Relaxed structures: Cd2TaN3

A uniaxial stress strained Cd2TaN3 along [100]. Positive strain is tensile. Indices refer to the conventional cell of the ordered crystal (C2/m). The atoms and the rest of the lattice relaxed, so that the only stress is the imposed one.

Cd2TaN3 (C2/m), unstable to distortion according to a learned potential, relaxed in HSE06:
{"group": "C2/m", "cell": {"a": 5.621, "b": 9.768, "c": 5.795, "beta": 109.37}, "sites": [["Cd", "2a", 0, 0, 0], ["Cd", "2d", 0, 0.5, 0.5], ["Cd", "4g", 0, 0.3413, 0], ["N", "4i", 0.1991, 0, 0.7175], ["N", "8j", 0.2433, 0.1875, 0.2893], ["Ta", "4h", 0, 0.1721, 0.5]]}

Cd2TaN3 (C2/m), +0.8% uniaxial strain along [100], relaxed in HSE06:
{"group": "C2/m", "cell": {"a": 5.667, "b": 9.732, "c": 5.807, "beta": 109.91}, "sites": [["Cd", "2a", 0, 0, 0], ["Cd", "2d", 0, 0.5, 0.5], ["Cd", "4g", 0, 0.3414, 0], ["N", "4i", 0.1989, 0, 0.7183], ["N", "8j", 0.242, 0.1871, 0.2898], ["Ta", "4h", 0, 0.1722, 0.5]]}

Cd2TaN3 (C2/m), +0.8% uniaxial strain along [100], relaxed in PBEsol:
{"group": "C2/m", "cell": {"a": 5.652, "b": 9.713, "c": 5.775, "beta": 109.79}, "sites": [["Cd", "2a", 0, 0, 0], ["Cd", "2d", 0, 0.5, 0.5], ["Cd", "4g", 0, 0.3429, 0], ["N", "4i", 0.1995, 0, 0.7171], ["N", "8j", 0.2416, 0.1867, 0.2878], ["Ta", "4h", 0, 0.1727, 0.5]]}

Cd2TaN3 (C2/m), +0.8% uniaxial strain along [100], relaxed in r2SCAN:
{"group": "C2/m", "cell": {"a": 5.675, "b": 9.755, "c": 5.813, "beta": 109.82}, "sites": [["Cd", "2a", 0, 0, 0], ["Cd", "2d", 0, 0.5, 0.5], ["Cd", "4g", 0, 0.3422, 0], ["N", "4i", 0.1991, 0, 0.7177], ["N", "8j", 0.2422, 0.187, 0.2893], ["Ta", "4h", 0, 0.1725, 0.5]]}

Cd2TaN3 (C2/m), +1.6% uniaxial strain along [100], relaxed in HSE06:
{"group": "C2/m", "cell": {"a": 5.712, "b": 9.698, "c": 5.821, "beta": 110.45}, "sites": [["Cd", "2a", 0, 0, 0], ["Cd", "2d", 0, 0.5, 0.5], ["Cd", "4g", 0, 0.3415, 0], ["N", "4i", 0.1985, 0, 0.7191], ["N", "8j", 0.2407, 0.1867, 0.2904], ["Ta", "4h", 0, 0.1723, 0.5]]}

Cd2TaN3 (C2/m), +1.6% uniaxial strain along [100], relaxed in PBEsol:
{"group": "C2/m", "cell": {"a": 5.697, "b": 9.677, "c": 5.789, "beta": 110.39}, "sites": [["Cd", "2a", 0, 0, 0], ["Cd", "2d", 0, 0.5, 0.5], ["Cd", "4g", 0, 0.343, 0], ["N", "4i", 0.1992, 0, 0.718], ["N", "8j", 0.2401, 0.1863, 0.2884], ["Ta", "4h", 0, 0.1729, 0.5]]}

Cd2TaN3 (C2/m), +1.6% uniaxial strain along [100], relaxed in r2SCAN:
{"group": "C2/m", "cell": {"a": 5.72, "b": 9.72, "c": 5.826, "beta": 110.34}, "sites": [["Cd", "2a", 0, 0, 0], ["Cd", "2d", 0, 0.5, 0.5], ["Cd", "4g", 0, 0.3423, 0], ["N", "4i", 0.1987, 0, 0.7185], ["N", "8j", 0.2409, 0.1866, 0.2898], ["Ta", "4h", 0, 0.1726, 0.5]]}

Cd2TaN3 (C2/m), +2.4% uniaxial strain along [100], relaxed in HSE06:
{"group": "C2/m", "cell": {"a": 5.757, "b": 9.665, "c": 5.837, "beta": 111.02}, "sites": [["Cd", "2a", 0, 0, 0], ["Cd", "2d", 0, 0.5, 0.5], ["Cd", "4g", 0, 0.3415, 0], ["N", "4i", 0.198, 0, 0.72], ["N", "8j", 0.2394, 0.1863, 0.2911], ["Ta", "4h", 0, 0.1724, 0.5]]}

Cd2TaN3 (C2/m), +2.4% uniaxial strain along [100], relaxed in PBEsol:
{"group": "C2/m", "cell": {"a": 5.742, "b": 9.643, "c": 5.805, "beta": 110.98}, "sites": [["Cd", "2a", 0, 0, 0], ["Cd", "2d", 0, 0.5, 0.5], ["Cd", "4g", 0, 0.343, 0], ["N", "4i", 0.1988, 0, 0.719], ["N", "8j", 0.2386, 0.1858, 0.2892], ["Ta", "4h", 0, 0.173, 0.5]]}

Cd2TaN3 (C2/m), +2.4% uniaxial strain along [100], relaxed in r2SCAN:
{"group": "C2/m", "cell": {"a": 5.765, "b": 9.687, "c": 5.84, "beta": 110.88}, "sites": [["Cd", "2a", 0, 0, 0], ["Cd", "2d", 0, 0.5, 0.5], ["Cd", "4g", 0, 0.3423, 0], ["N", "4i", 0.1981, 0, 0.7194], ["N", "8j", 0.2397, 0.1862, 0.2905], ["Ta", "4h", 0, 0.1727, 0.5]]}

Cd2TaN3 (C2/m), +2.4% uniaxial strain along [100], other dimensions held, relaxed in HSE06:
{"group": "C2/m", "cell": {"a": 5.756, "b": 9.768, "c": 5.809, "beta": 109.78}, "sites": [["Cd", "2a", 0, 0, 0], ["Cd", "2d", 0, 0.5, 0.5], ["Cd", "4g", 0, 0.3411, 0], ["N", "4i", 0.1951, 0, 0.7179], ["N", "8j", 0.2434, 0.1877, 0.2911], ["Ta", "4h", 0, 0.1728, 0.5]]}

Cd2TaN3 (C2/m), +2.4% uniaxial strain along [100], other dimensions held, relaxed in PBEsol:
{"group": "C2/m", "cell": {"a": 5.741, "b": 9.75, "c": 5.781, "beta": 109.71}, "sites": [["Cd", "2a", 0, 0, 0], ["Cd", "2d", 0, 0.5, 0.5], ["Cd", "4g", 0, 0.3428, 0], ["N", "4i", 0.1956, 0, 0.7166], ["N", "8j", 0.2426, 0.1873, 0.2892], ["Ta", "4h", 0, 0.1736, 0.5]]}

Cd2TaN3 (C2/m), +2.4% uniaxial strain along [100], other dimensions held, relaxed in r2SCAN:
{"group": "C2/m", "cell": {"a": 5.765, "b": 9.791, "c": 5.818, "beta": 109.73}, "sites": [["Cd", "2a", 0, 0, 0], ["Cd", "2d", 0, 0.5, 0.5], ["Cd", "4g", 0, 0.342, 0], ["N", "4i", 0.1954, 0, 0.7174], ["N", "8j", 0.2434, 0.1876, 0.2906], ["Ta", "4h", 0, 0.1732, 0.5]]}
